Relaxed surfaces of CaTe (F-43m)

Miller indices refer to the conventional cell with roughly a = 7.1 Å. A slab's termination, or an adsorbate's site, needn't be the most stable one. Unless it was free, the lattice is the bulk crystal's, which may come from another functional.

A (110) slab (6 Ca and 6 Te atoms), relaxed in r2SCAN:
12
Lattice="5.0058 0 0 0 7.0793 0 0 0 27.5345" pbc="T T F"
Te 2.503 1.806 7.41
Ca 0 0.272 7.881
Ca 2.503 3.464 9.941
Te 0 5.238 10.056
Te 2.503 1.689 12.462
Ca 0 6.997 12.571
Ca 2.503 3.458 14.963
Te 0 5.229 15.072
Te 2.503 1.698 17.478
Ca 0 7.004 17.594
Ca 2.503 3.812 19.654
Te 0 5.346 20.124

A (110) slab (12 Ca and 12 Te atoms), relaxed in r2SCAN:
24
Lattice="5.0058 0 0 0 14.1586 0 0 0 30.0374" pbc="T T F"
Te 2.503 1.871 7.48
Ca 0 0.502 8.145
Ca 2.503 3.831 9.848
Te 0 5.546 9.885
Te 0 12.151 9.996
Ca 2.503 10.463 10.3
Te 2.503 1.71 12.313
Ca 0 6.843 12.543
Ca 0 14.126 12.486
Te 2.503 8.694 12.669
Ca 2.503 3.266 15.019
Te 0 5.022 15.019
Ca 2.503 10.615 15.019
Te 0 12.4 15.019
Te 2.503 8.694 17.369
Ca 0 6.843 17.495
Ca 0 14.126 17.551
Te 2.503 1.71 17.725
Ca 2.503 10.463 19.737
Te 0 12.151 20.041
Ca 2.503 3.831 20.189
Te 0 5.546 20.152
Ca 0 0.502 21.893
Te 2.503 1.871 22.558

A (210) slab (20 Ca and 20 Te atoms), relaxed in r2SCAN with the first 18 atoms held:
40
Lattice="8.6703 0 0 -2.8901 12.925 0 0 0 30.8498" pbc="T T F"
Ca 4.335 5.816 12.259
Ca -1.445 12.279 12.259
Te 0 1.939 13.05
Te 2.89 8.401 13.05
Ca 5.78 1.292 13.842
Ca 0 7.755 13.842
Te 4.335 3.877 14.633
Te -1.445 10.34 14.633
Ca 1.445 3.231 15.425
Ca 4.335 9.694 15.425
Te 0 5.816 16.216
Te 2.89 12.279 16.216
Ca 5.78 5.17 17.008
Ca 0 11.632 17.008
Te 1.445 1.292 17.799
Te 4.335 7.755 17.799
Ca 7.225 0.646 18.591
Ca 1.445 7.109 18.591
Ca 4.009 12.289 7.899
Te 1.822 10.166 8.08
Te 7.009 2.309 8.276
Ca -0.557 8.822 9.373
Ca 4.303 2.202 9.523
Te 6.006 10.973 9.763
Te 2.742 4.669 9.961
Ca -0.095 3.801 10.536
Ca 3.152 10.331 10.794
Te -1.398 6.573 11.321
Te 1.486 12.835 11.543
Te -0.317 9.474 18.996
Te 5.806 3.415 19.607
Ca 5.51 9.352 20.032
Ca 2.775 2.594 20.339
Te 1.475 5.316 21.031
Te 3.599 11.569 20.957
Ca 7.236 5.715 21.252
Ca 0.657 10.544 21.639
Te 2.31 0.271 22.393
Te -1.84 8.599 22.728
Ca 5.8 11.479 23.03

A (331) slab (10 Ca and 10 Te atoms), relaxed in r2SCAN with the first 8 atoms held:
20
Lattice="5.0058 0 0 2.5029 10.9099 0 0 0 30.0429" pbc="T T F"
Te 2.503 2.871 12.382
Ca 5.006 1.148 12.788
Te 5.006 6.89 14.006
Ca 2.503 5.168 14.412
Te 0 0 15.631
Ca 5.006 9.187 16.037
Te 2.503 4.019 17.255
Ca 5.006 2.297 17.661
Te 2.503 1.493 7.583
Ca 5.006 0.103 8.243
Te 5.006 5.656 9.105
Ca 2.503 3.985 9.341
Ca 5.006 7.877 11.026
Te 2.503 9.64 10.987
Te 5.006 8.07 18.94
Ca 2.503 6.363 19.188
Ca 5.006 10.537 20.525
Te 5.006 1.288 20.711
Ca 5.006 4.101 21.913
Te 2.503 5.64 22.172

A (211) slab (22 Ca and 22 Te atoms), relaxed in r2SCAN with the first 24 atoms held:
44
Lattice="10.0116 0 0 0 12.2617 0 0 0 30.9156" pbc="T T F"
Te 0 1.022 11.845
Te 5.006 1.022 11.845
Ca 0 4.087 11.845
Ca 5.006 4.087 11.845
Ca 2.503 0 13.29
Ca 7.509 0 13.29
Te 2.503 9.196 13.29
Te 7.509 9.196 13.29
Te 0 5.109 14.735
Te 5.006 5.109 14.735
Ca 0 8.174 14.735
Ca 5.006 8.174 14.735
Te 2.503 1.022 16.18
Te 7.509 1.022 16.18
Ca 2.503 4.087 16.18
Ca 7.509 4.087 16.18
Ca 0 0 17.625
Ca 5.006 0 17.625
Te 0 9.196 17.625
Te 5.006 9.196 17.625
Te 2.503 5.109 19.07
Te 7.509 5.109 19.07
Ca 2.503 8.174 19.07
Ca 7.509 8.174 19.07
Te 6.372 1.516 7.627
Ca 5.372 4.269 8.349
Te 5.037 9.119 8.948
Te 0.026 9.667 9.116
Ca 4.457 12.018 9.11
Ca 8.625 0.049 9.225
Te 2.705 4.936 10.032
Te 7.496 5.123 10.34
Ca 2.47 8.162 10.294
Ca 7.595 8.258 10.333
Te 9.854 0.91 20.572
Te 5.105 1.104 20.614
Ca 0.089 4.021 20.571
Ca 4.597 4.221 20.959
Ca 7.463 11.553 21.517
Ca 2.505 12.115 21.592
Te 3.189 9.244 21.864
Te 8.328 8.748 21.995
Ca 1 7.434 22.784
Te 2.001 4.558 22.952
